Relaxed structures: Fm-3m LiCl(100) on P63/mmc BN(0001)

5 cells of LiCl(100) on 12 of BN(0001), with [001] along [11-20]; the film is strained by +2.3% and −1.5% in the plane and +0.0% along its normal. The learned potential PET-MAD placed the film on the substrate, for up to three pairs of terminations. DFT then relaxed up to 6 Å on each side of the interface, with the rest of the substrate held and the rest of the film rigid, and the same atoms of each slab alone.

The interface (72 B, 40 Cl, 40 Li and 72 N atoms), relaxed in r2SCAN+rVV10:
224
Lattice="5.0046 0 0 -2.5023 13.0023 0 0 0 51.2" pbc="T T F"
N 1.268 0.723 6.674
N 3.77 0.723 6.674
B 0.017 1.445 6.675
B 2.519 1.445 6.675
N 0.016 2.89 6.674
N 2.519 2.89 6.674
B 1.268 3.612 6.675
B 3.77 3.612 6.675
N 1.268 5.057 6.674
N 3.77 5.057 6.674
B 0.017 5.779 6.675
B 2.519 5.779 6.675
N 0.016 7.224 6.674
N 2.519 7.224 6.674
B -1.235 7.946 6.675
B 1.268 7.946 6.675
N -1.235 9.391 6.674
N 1.268 9.391 6.674
B 0.017 10.113 6.675
B 2.519 10.113 6.675
N 0.016 11.558 6.674
N 2.519 11.558 6.674
B -1.235 12.28 6.675
B 1.268 12.28 6.675
B 1.242 0.713 9.998
B 3.744 0.713 9.998
N -0.01 1.436 9.997
N 2.493 1.436 9.997
B -0.01 2.88 9.998
B 2.493 2.88 9.998
N 1.241 3.603 9.997
N 3.744 3.603 9.997
B 1.242 5.047 9.998
B 3.744 5.047 9.998
N -0.01 5.77 9.997
N 2.493 5.77 9.997
B -0.01 7.214 9.998
B 2.493 7.214 9.998
N -1.261 7.937 9.997
N 1.241 7.937 9.997
B -1.261 9.381 9.998
B 1.242 9.381 9.998
N -0.01 10.104 9.997
N 2.493 10.104 9.997
B -0.01 11.548 9.998
B 2.493 11.548 9.998
N -1.261 12.271 9.997
N 1.241 12.271 9.997
N 1.251 0.722 13.366
N 3.753 0.722 13.366
B 0 1.445 13.366
B 2.502 1.445 13.366
N 0 2.889 13.366
N 2.502 2.889 13.366
B 1.251 3.612 13.366
B 3.753 3.612 13.366
N 1.251 5.056 13.366
N 3.753 5.056 13.366
B 0 5.779 13.366
B 2.502 5.779 13.366
N 0 7.223 13.366
N 2.502 7.223 13.366
B -1.251 7.946 13.366
B 1.251 7.946 13.366
N -1.251 9.39 13.366
N 1.251 9.39 13.366
B 0 10.113 13.366
B 2.502 10.113 13.366
N 0 11.558 13.366
N 2.502 11.558 13.366
B -1.251 12.28 13.366
B 1.251 12.28 13.366
B 1.251 0.722 16.602
B 3.753 0.722 16.602
N 0 1.445 16.602
N 2.502 1.445 16.602
B 0 2.889 16.602
B 2.502 2.889 16.602
N 1.251 3.612 16.602
N 3.753 3.612 16.602
B 1.251 5.056 16.602
B 3.753 5.056 16.602
N 0 5.779 16.602
N 2.502 5.779 16.602
B 0 7.223 16.602
B 2.502 7.223 16.602
N -1.251 7.946 16.602
N 1.251 7.946 16.602
B -1.251 9.39 16.602
B 1.251 9.39 16.602
N 0 10.113 16.602
N 2.502 10.113 16.602
B 0 11.558 16.602
B 2.502 11.558 16.602
N -1.251 12.28 16.602
N 1.251 12.28 16.602
N 1.256 0.722 19.932
N 3.759 0.722 19.932
B 0.005 1.444 19.932
B 2.507 1.444 19.933
N 0.005 2.889 19.933
N 2.507 2.889 19.932
B 1.256 3.611 19.933
B 3.758 3.611 19.934
N 1.256 5.056 19.935
N 3.758 5.056 19.934
B 0.005 5.778 19.936
B 2.507 5.778 19.936
N 0.004 7.223 19.937
N 2.507 7.223 19.936
B -1.247 7.945 19.937
B 1.256 7.945 19.937
N -1.246 9.39 19.936
N 1.256 9.39 19.937
B 0.005 10.112 19.936
B 2.507 10.112 19.936
N 0.005 11.557 19.934
N 2.507 11.557 19.934
B -1.246 12.279 19.933
B 1.256 12.279 19.934
B 3.749 0.718 23.237
N 2.5 1.441 23.224
B 2.501 2.885 23.241
N 3.75 3.608 23.232
N 2.5 5.775 23.249
N -0.003 10.11 23.244
B -0.002 11.554 23.244
N 1.248 12.277 23.228
B 1.25 0.72 23.264
N -0.004 1.442 23.277
B -0.004 2.887 23.264
N 1.25 3.609 23.277
B 1.249 5.055 23.266
B 3.75 5.052 23.252
N -0.003 5.776 23.272
B -0.003 7.221 23.263
B 2.499 7.219 23.262
N -1.255 7.942 23.265
N 1.248 7.943 23.261
B -1.253 9.387 23.267
B 1.247 9.388 23.254
N 2.499 10.109 23.274
B 2.498 11.555 23.266
N -1.254 12.277 23.277
Cl 1.866 1.399 26.642
Cl -0.638 4 26.642
Cl 1.865 6.6 26.641
Cl -0.637 9.199 26.641
Cl 1.864 11.799 26.641
Li 4.374 1.4 26.793
Li 1.859 3.998 26.795
Li -0.636 6.598 26.797
Li 1.867 9.2 26.797
Li -0.643 11.803 26.794
Li 1.865 1.398 29.183
Cl 4.367 1.398 29.23
Li -0.638 3.999 29.183
Cl 1.865 3.999 29.23
Cl -0.638 6.599 29.231
Li 1.865 6.6 29.182
Li -0.637 9.2 29.182
Cl 1.865 9.2 29.231
Cl -0.638 11.8 29.23
Li 1.865 11.8 29.182
Cl 1.865 1.399 31.758
Li 4.367 1.399 31.758
Cl -0.637 3.999 31.758
Li 1.865 3.999 31.758
Li -0.637 6.599 31.758
Cl 1.865 6.599 31.758
Cl -0.637 9.2 31.758
Li 1.865 9.2 31.758
Li -0.637 11.8 31.758
Cl 1.865 11.8 31.758
Li 1.865 1.399 34.299
Cl 4.367 1.399 34.299
Li -0.637 3.999 34.299
Cl 1.865 3.999 34.299
Cl -0.637 6.599 34.299
Li 1.865 6.599 34.299
Li -0.637 9.2 34.299
Cl 1.865 9.2 34.299
Cl -0.637 11.8 34.299
Li 1.865 11.8 34.299
Cl 1.865 1.399 36.841
Li 4.367 1.399 36.841
Cl -0.637 3.999 36.841
Li 1.865 3.999 36.841
Li -0.637 6.599 36.841
Cl 1.865 6.599 36.841
Cl -0.637 9.2 36.841
Li 1.865 9.2 36.841
Li -0.637 11.8 36.841
Cl 1.865 11.8 36.841
Li 1.865 1.399 39.383
Cl 4.367 1.399 39.383
Li -0.637 3.999 39.383
Cl 1.865 3.999 39.383
Cl -0.637 6.599 39.383
Li 1.865 6.599 39.383
Li -0.637 9.2 39.383
Cl 1.865 9.2 39.383
Cl -0.637 11.8 39.383
Li 1.865 11.8 39.383
Cl 1.865 1.396 41.897
Cl -0.638 3.997 41.897
Cl 1.865 6.597 41.897
Cl -0.638 9.198 41.897
Cl 1.865 11.798 41.897
Li 4.374 1.407 41.962
Li 1.872 4.007 41.962
Li -0.63 6.607 41.962
Li 1.872 9.208 41.962
Li -0.63 11.808 41.962
Li 1.866 1.403 44.323
Li -0.636 4.003 44.323
Li 1.866 6.604 44.323
Li -0.636 9.204 44.323
Li 1.866 11.805 44.323
Cl 4.369 1.397 44.501
Cl 1.866 3.998 44.501
Cl -0.636 6.598 44.501
Cl 1.866 9.198 44.501
Cl -0.636 11.799 44.501

The strained slab of Fm-3m LiCl(100) alone (40 Cl and 40 Li atoms), relaxed in r2SCAN+rVV10:
80
Lattice="5.0046 0 0 -2.5023 13.0023 0 0 0 32" pbc="T T F"
Cl 1.867 1.392 7.069
Cl -0.639 3.996 7.071
Cl 1.867 6.595 7.07
Cl -0.638 9.198 7.07
Cl 1.866 11.797 7.069
Li 4.367 1.4 7.256
Li 1.853 4.008 7.254
Li -0.639 6.613 7.257
Li 1.869 9.212 7.256
Li -0.645 11.811 7.256
Li 1.863 1.407 9.604
Li -0.643 4.004 9.598
Li 1.865 6.602 9.599
Li -0.633 9.21 9.604
Li 1.866 11.803 9.606
Cl 4.371 1.396 9.676
Cl 1.869 3.994 9.675
Cl -0.638 6.595 9.675
Cl 1.861 9.2 9.675
Cl -0.635 11.793 9.676
Cl 1.866 1.396 12.188
Li 4.368 1.396 12.188
Cl -0.636 3.997 12.188
Li 1.866 3.997 12.188
Li -0.636 6.597 12.188
Cl 1.866 6.597 12.188
Cl -0.636 9.197 12.188
Li 1.866 9.197 12.188
Li -0.636 11.798 12.188
Cl 1.866 11.798 12.188
Li 1.866 1.396 14.729
Cl 4.368 1.396 14.729
Li -0.636 3.997 14.729
Cl 1.866 3.997 14.729
Cl -0.636 6.597 14.729
Li 1.866 6.597 14.729
Li -0.636 9.197 14.729
Cl 1.866 9.197 14.729
Cl -0.636 11.798 14.729
Li 1.866 11.798 14.729
Cl 1.866 1.396 17.271
Li 4.368 1.396 17.271
Cl -0.636 3.997 17.271
Li 1.866 3.997 17.271
Li -0.636 6.597 17.271
Cl 1.866 6.597 17.271
Cl -0.636 9.197 17.271
Li 1.866 9.197 17.271
Li -0.636 11.798 17.271
Cl 1.866 11.798 17.271
Li 1.866 1.396 19.813
Cl 4.368 1.396 19.813
Li -0.636 3.997 19.813
Cl 1.866 3.997 19.813
Cl -0.636 6.597 19.813
Li 1.866 6.597 19.813
Li -0.636 9.197 19.813
Cl 1.866 9.197 19.813
Cl -0.636 11.798 19.813
Li 1.866 11.798 19.813
Cl 1.866 1.394 22.327
Cl -0.637 3.994 22.327
Cl 1.866 6.595 22.327
Cl -0.637 9.195 22.327
Cl 1.866 11.796 22.327
Li 4.375 1.404 22.392
Li 1.873 4.005 22.392
Li -0.629 6.605 22.392
Li 1.873 9.206 22.392
Li -0.629 11.806 22.392
Li 1.867 1.401 24.754
Li -0.635 4.001 24.754
Li 1.867 6.602 24.754
Li -0.635 9.202 24.754
Li 1.867 11.802 24.754
Cl 4.37 1.395 24.931
Cl 1.867 3.995 24.931
Cl -0.635 6.595 24.931
Cl 1.867 9.196 24.931
Cl -0.635 11.796 24.931
